Relaxed structures: P-43m Cu3TaTe4(100) on Pm-3m ScF3(100)

2 cells of Cu3TaTe4(100) on 4 of ScF3(100), with [010] along [011]; the film is strained by −3.5% and −3.5% in the plane and +2.4% along its normal. The learned potential PET-MAD placed the film on the substrate, for up to three pairs of terminations. DFT then relaxed up to 6 Å on each side of the interface, with the rest of the substrate held and the rest of the film rigid, and the same atoms of each slab alone.

The interface (24 Cu, 60 F, 20 Sc, 8 Ta and 32 Te atoms), relaxed in r2SCAN+rVV10:
144
Lattice="4.0316 4.0316 0 -8.0631 8.0631 0 0 0 57.6" pbc="T T F"
F 0.011 0.033 6.734
F -4.021 4.065 6.734
F 1.966 4.043 8.646
Sc 4.031 4.031 8.564
F -0.019 5.997 8.64
F -2.065 8.074 8.646
Sc -0.001 8.062 8.564
F -4.051 10.029 8.64
F 0.006 2.064 8.666
F -1.969 4.018 8.666
F -4.025 6.095 8.666
F -6 8.05 8.666
Sc -0.001 4.03 8.864
Sc -4.033 8.062 8.864
F 0.004 4.041 10.787
F 4.026 4.034 10.758
F -4.028 8.072 10.787
F -0.006 8.066 10.758
Sc 0 0 12.78
F 0 2.016 12.78
Sc -4.032 4.032 12.78
F -2.016 4.032 12.78
Sc 0 4.032 12.78
F 2.016 4.032 12.78
F -4.032 6.047 12.78
F 0 6.047 12.78
F -6.047 8.063 12.78
Sc -4.032 8.063 12.78
F -2.016 8.063 12.78
F -4.032 10.079 12.78
F 0 0 14.795
F -4.032 4.032 14.795
F 0 4.032 14.795
F -4.032 8.063 14.795
Sc 0 0 16.811
F 0 2.016 16.811
Sc -4.032 4.032 16.811
F -2.016 4.032 16.811
Sc 0 4.032 16.811
F 2.016 4.032 16.811
F -4.032 6.047 16.811
F 0 6.047 16.811
F -6.047 8.063 16.811
Sc -4.032 8.063 16.811
F -2.016 8.063 16.811
F -4.032 10.079 16.811
F 0 0 18.827
F -4.032 4.032 18.827
F 0 4.032 18.827
F -4.032 8.063 18.827
Sc 0 0 20.843
F 0 2.016 20.843
Sc -4.032 4.032 20.843
F -2.016 4.032 20.843
Sc 0 4.032 20.843
F 2.016 4.032 20.843
F -4.032 6.047 20.843
F 0 6.047 20.843
F -6.047 8.063 20.843
Sc -4.032 8.063 20.843
F -2.016 8.063 20.843
F -4.032 10.079 20.843
F -4.029 8.086 22.849
F 0 4.059 22.858
F 0.017 8.036 22.856
F -4.032 12.092 22.853
Sc 0.01 0.022 24.793
Sc -4.023 4.057 24.797
F 0.048 2.005 24.862
F -2.038 4.011 24.921
Sc 0.011 4.051 24.941
F 2.058 4.101 24.897
F -3.976 6.029 24.852
F -6.081 8.049 24.903
F -1.964 8.125 24.899
F -4.069 10.143 24.931
F -0.025 6.103 24.963
Sc -4.023 8.084 24.964
F 0.04 3.974 26.817
F -4.026 8.037 26.805
Te 2.095 5.947 28.359
Te -2.046 5.983 28.351
Te -5.94 9.933 28.485
Te -2.06 9.975 28.462
Cu 0.02 4.579 28.956
Cu -2.034 3.888 30.042
Cu -2.03 7.942 30.027
Ta 0.06 1.884 30.084
Cu 2.083 3.895 30.075
Ta -4.043 5.918 30.075
Cu -6.015 7.933 30.078
Te 0.002 7.788 31.616
Te 0.014 4.025 31.678
Te -4.004 8.036 31.671
Te -4 11.834 31.653
Cu 0.02 1.857 33.084
Cu -4.011 5.889 33.084
Te -1.881 5.884 34.526
Te 1.925 5.89 34.528
Te -5.912 9.916 34.526
Te -2.106 9.922 34.528
Ta 0.023 1.853 36.105
Cu -1.996 3.872 36.111
Cu 2.037 3.871 36.108
Ta -4.008 5.885 36.105
Cu -6.028 7.903 36.111
Cu -1.994 7.903 36.108
Te 0.018 3.978 37.687
Te 0.021 7.794 37.69
Te -4.014 8.01 37.687
Te -4.011 11.825 37.69
Cu 0.02 1.857 39.135
Cu -4.011 5.889 39.135
Te -1.881 5.884 40.577
Te 1.925 5.89 40.579
Te -5.912 9.916 40.577
Te -2.106 9.922 40.579
Ta 0.023 1.853 42.156
Cu -1.996 3.872 42.161
Cu 2.037 3.871 42.158
Ta -4.008 5.885 42.156
Cu -6.028 7.903 42.161
Cu -1.994 7.903 42.158
Te 0.018 3.978 43.738
Te 0.021 7.794 43.741
Te -4.014 8.01 43.738
Te -4.011 11.825 43.741
Cu 0.02 1.857 45.185
Cu -4.011 5.889 45.185
Te -1.874 5.889 46.604
Te 1.913 5.89 46.62
Te -5.904 9.914 46.617
Te -2.114 9.913 46.61
Ta 0.022 1.852 48.208
Cu -1.942 3.894 48.208
Cu 2.037 3.869 48.223
Ta -4.008 5.884 48.159
Cu -6.076 7.879 48.209
Cu -1.992 7.901 48.195
Te 0.032 3.901 49.839
Te 0.036 7.716 49.766
Te -4.027 8.086 49.761
Te -4.024 11.899 49.839
Cu -4.023 5.886 50.838

The strained slab of P-43m Cu3TaTe4(100) alone (24 Cu, 8 Ta and 32 Te atoms), relaxed in r2SCAN+rVV10:
64
Lattice="4.0316 4.0316 0 -8.0631 8.0631 0 0 0 35.84" pbc="T T F"
Te -2.037 5.937 6.634
Te 2.099 5.936 6.649
Te -5.963 9.97 6.838
Te -2.035 9.965 6.836
Cu 0.021 5.925 8.176
Cu -1.973 3.927 8.304
Ta 0.043 1.903 8.419
Cu 2.004 3.979 8.378
Ta -4.006 5.935 8.412
Cu -1.933 7.888 8.371
Cu -6.011 7.951 8.441
Te -0.001 4.032 10.032
Te 0.078 7.836 10.021
Te -3.957 8.049 9.997
Te -4.031 11.879 9.998
Cu 0.034 1.9 11.46
Cu -3.998 5.931 11.46
Te -1.867 5.927 12.902
Te 1.939 5.933 12.904
Te -5.899 9.959 12.902
Te -2.093 9.964 12.904
Ta 0.037 1.896 14.481
Cu -1.983 3.914 14.487
Cu 2.051 3.914 14.484
Ta -3.995 5.928 14.481
Cu -6.014 7.946 14.487
Cu -1.981 7.946 14.484
Te 0.031 4.021 16.063
Te 0.034 7.836 16.066
Te -4 8.053 16.063
Te -3.997 11.868 16.066
Cu 0.034 1.9 17.511
Cu -3.998 5.931 17.511
Te -1.867 5.927 18.953
Te 1.939 5.933 18.955
Te -5.899 9.959 18.953
Te -2.093 9.964 18.955
Ta 0.037 1.896 20.532
Cu -1.983 3.914 20.537
Cu 2.051 3.914 20.534
Ta -3.995 5.928 20.532
Cu -6.014 7.946 20.537
Cu -1.981 7.946 20.534
Te 0.031 4.021 22.114
Te 0.034 7.836 22.117
Te -4 8.053 22.114
Te -3.997 11.868 22.117
Cu 0.034 1.9 23.561
Cu -3.998 5.931 23.561
Te -1.861 5.932 24.98
Te 1.927 5.933 24.996
Te -5.89 9.957 24.993
Te -2.101 9.956 24.986
Ta -3.994 5.926 26.535
Ta 0.036 1.895 26.584
Cu -1.929 3.937 26.584
Cu 2.05 3.912 26.599
Cu -6.062 7.922 26.585
Cu -1.978 7.943 26.571
Te 0.05 7.758 28.142
Te -4.013 8.129 28.137
Te 0.045 3.943 28.215
Te -4.011 11.942 28.215
Cu -4.01 5.929 29.213
